Relaxed structures: Fm-3m NaCl(110) on Fd-3m ZnAl2S4(110)

3 cells of NaCl(110) on 1 of ZnAl2S4(110), with [1-1-2] along [1-10]; the film is strained by +3.8% and +3.8% in the plane and −2.5% along its normal. The learned potential PET-MAD placed the film on the substrate, for up to three pairs of terminations. DFT then relaxed up to 6 Å on each side of the interface, with the rest of the substrate held and the rest of the film rigid, and the same atoms of each slab alone.

The interface (24 Al, 30 Cl, 30 Na, 48 S and 12 Zn atoms), relaxed in r2SCAN+rVV10:
144
Lattice="7.0583 0 0 0 9.9819 0 0 0 53.76" pbc="T T F"
S 7.057 0.901 6.664
S 7.054 6.536 7.146
Al 7.054 8.889 7.452
Zn 7.057 2.343 8.476
S 1.841 3.848 8.652
S 5.213 3.845 8.652
Al 5.539 6.056 8.949
S 1.697 8.528 8.934
S 5.356 8.527 8.932
Al 1.514 6.059 8.951
Zn 3.528 9.706 9.311
Al 3.527 3.751 10.275
S 3.527 6.124 10.287
S 0 1.146 10.659
S 3.529 1.405 10.696
S 7.056 6.344 10.661
Al 0 8.763 10.696
Al 1.746 1.295 12.329
Al 5.314 1.297 12.329
S 1.934 3.66 12.288
S 5.12 3.66 12.288
Zn 3.529 7.4 12.275
S 1.674 8.834 12.369
S 5.381 8.836 12.368
Zn 7.057 4.832 12.46
S 0 1.156 13.961
S 3.529 1.339 13.961
Al 3.529 3.743 14.091
Al 0 8.734 14.091
S 3.529 6.147 14.22
S 0 6.33 14.22
Zn 3.529 0 15.855
Zn 0 2.495 15.855
S 1.894 3.835 15.855
S 5.164 3.835 15.855
Al 1.765 6.239 15.855
Al 5.294 6.239 15.855
S 1.635 8.642 15.855
S 5.423 8.642 15.855
S 3.529 6.147 17.49
S 0 6.33 17.49
Al 3.529 3.743 17.62
Al 0 8.734 17.62
S 0 1.156 17.75
S 3.529 1.339 17.75
Al 1.765 1.248 19.384
Al 5.294 1.248 19.384
S 1.894 3.651 19.384
S 5.164 3.651 19.384
Zn 0 4.991 19.384
Zn 3.529 7.486 19.384
S 1.635 8.826 19.384
S 5.423 8.826 19.384
S 0 1.156 21.019
S 3.529 1.339 21.019
Al 3.529 3.743 21.149
Al 0 8.734 21.149
S 3.529 6.147 21.279
S 0 6.33 21.279
Zn 3.525 9.876 22.792
S 1.908 3.795 22.936
S 5.191 3.851 22.941
Al 1.759 6.227 22.894
Al 5.297 6.25 22.917
S 5.447 8.635 22.923
S 1.605 8.658 22.929
Zn 7.052 2.454 22.984
S 3.489 6.159 24.509
S 0.042 6.319 24.53
S 3.595 1.368 24.611
Al 3.608 3.81 24.712
Al 7.042 8.691 24.789
S 6.966 1.178 24.994
Al 5.053 0.686 26.243
Al 2.05 1.13 26.301
S 1.817 3.434 26.399
Zn 3.312 7.558 26.356
S 5.405 8.498 26.506
S 1.537 8.967 26.52
Zn 0.271 5.258 26.555
S 5.191 4.157 26.722
Al 3.28 4.312 27.899
S 2.034 6.196 27.931
S 3.75 1.235 27.954
Na 2.933 9.085 29.727
Cl 0.663 0.758 29.847
Na 5.512 2.172 29.932
Cl 5.146 7.415 29.96
Cl 3.337 3.9 30.062
Na 0.331 6.069 30.069
Cl 6.596 4.066 31.722
Na 6.47 9.101 31.699
Cl 4.158 0.732 31.834
Na 1.79 2.279 31.785
Cl 1.776 7.459 31.827
Na 4.136 5.871 31.865
Cl 0.615 0.752 33.741
Na 5.347 2.417 33.708
Cl 2.993 4.079 33.687
Na 0.641 5.744 33.73
Na 2.988 9.081 33.728
Cl 5.362 7.409 33.762
Cl 4.168 0.754 35.651
Na 1.816 2.417 35.651
Cl 6.521 4.081 35.651
Na 4.168 5.745 35.651
Cl 1.816 7.408 35.651
Na 6.521 9.072 35.651
Cl 0.639 0.754 37.564
Na 5.345 2.417 37.564
Cl 2.992 4.081 37.564
Na 0.639 5.745 37.564
Cl 5.345 7.408 37.564
Na 2.992 9.072 37.564
Cl 4.168 0.754 39.476
Na 1.816 2.417 39.476
Cl 6.521 4.081 39.476
Na 4.168 5.745 39.476
Cl 1.816 7.408 39.476
Na 6.521 9.072 39.476
Cl 0.639 0.754 41.389
Na 5.345 2.417 41.389
Cl 2.992 4.081 41.389
Na 0.639 5.745 41.389
Cl 5.345 7.408 41.389
Na 2.992 9.072 41.389
Cl 4.17 0.752 43.312
Na 1.814 2.418 43.27
Cl 6.523 4.08 43.312
Na 4.167 5.745 43.27
Cl 1.818 7.407 43.312
Na 6.52 9.072 43.27
Cl 0.644 0.754 45.209
Cl 2.997 4.081 45.209
Cl 5.35 7.408 45.209
Na 5.355 2.418 45.295
Na 0.649 5.746 45.295
Na 3.002 9.073 45.295
Na 1.82 2.415 46.941
Na 4.173 5.742 46.941
Na 6.525 9.07 46.941
Cl 4.179 0.753 47.125
Cl 6.531 4.08 47.125
Cl 1.826 7.407 47.125

The strained slab of Fm-3m NaCl(110) alone (30 Cl and 30 Na atoms), relaxed in r2SCAN+rVV10:
60
Lattice="7.0583 0 0 0 9.9819 0 0 0 30.24" pbc="T T F"
Cl 0.653 0.753 6.513
Cl 3.005 4.074 6.513
Cl 5.357 7.408 6.51
Na 5.366 2.407 6.698
Na 0.661 5.734 6.696
Na 3 9.071 6.696
Na 1.831 2.416 8.343
Na 4.184 5.746 8.331
Na 6.533 9.071 8.336
Cl 4.178 0.753 8.435
Cl 6.529 4.081 8.434
Cl 1.825 7.41 8.434
Cl 0.646 0.757 10.337
Cl 2.999 4.082 10.336
Cl 5.351 7.408 10.335
Na 5.342 2.425 10.376
Na 0.642 5.748 10.375
Na 2.996 9.073 10.377
Cl 4.171 0.756 12.256
Na 1.818 2.42 12.256
Cl 6.524 4.083 12.256
Na 4.171 5.747 12.256
Cl 1.818 7.41 12.256
Na 6.524 9.074 12.256
Cl 0.642 0.756 14.169
Na 5.347 2.42 14.169
Cl 2.994 4.083 14.169
Na 0.642 5.747 14.169
Cl 5.347 7.41 14.169
Na 2.994 9.074 14.169
Cl 4.171 0.756 16.081
Na 1.818 2.42 16.081
Cl 6.524 4.083 16.081
Na 4.171 5.747 16.081
Cl 1.818 7.41 16.081
Na 6.524 9.074 16.081
Cl 0.642 0.756 17.994
Na 5.347 2.42 17.994
Cl 2.994 4.083 17.994
Na 0.642 5.747 17.994
Cl 5.347 7.41 17.994
Na 2.994 9.074 17.994
Cl 4.173 0.754 19.917
Na 1.817 2.42 19.875
Cl 6.526 4.082 19.917
Na 4.169 5.747 19.875
Cl 1.82 7.409 19.917
Na 6.522 9.075 19.875
Cl 0.647 0.756 21.814
Cl 2.999 4.083 21.814
Cl 5.352 7.41 21.814
Na 5.357 2.421 21.9
Na 0.652 5.748 21.9
Na 3.005 9.075 21.9
Na 1.822 2.417 23.546
Na 4.175 5.744 23.546
Na 6.528 9.072 23.546
Cl 4.181 0.755 23.73
Cl 6.534 4.082 23.73
Cl 1.828 7.41 23.73
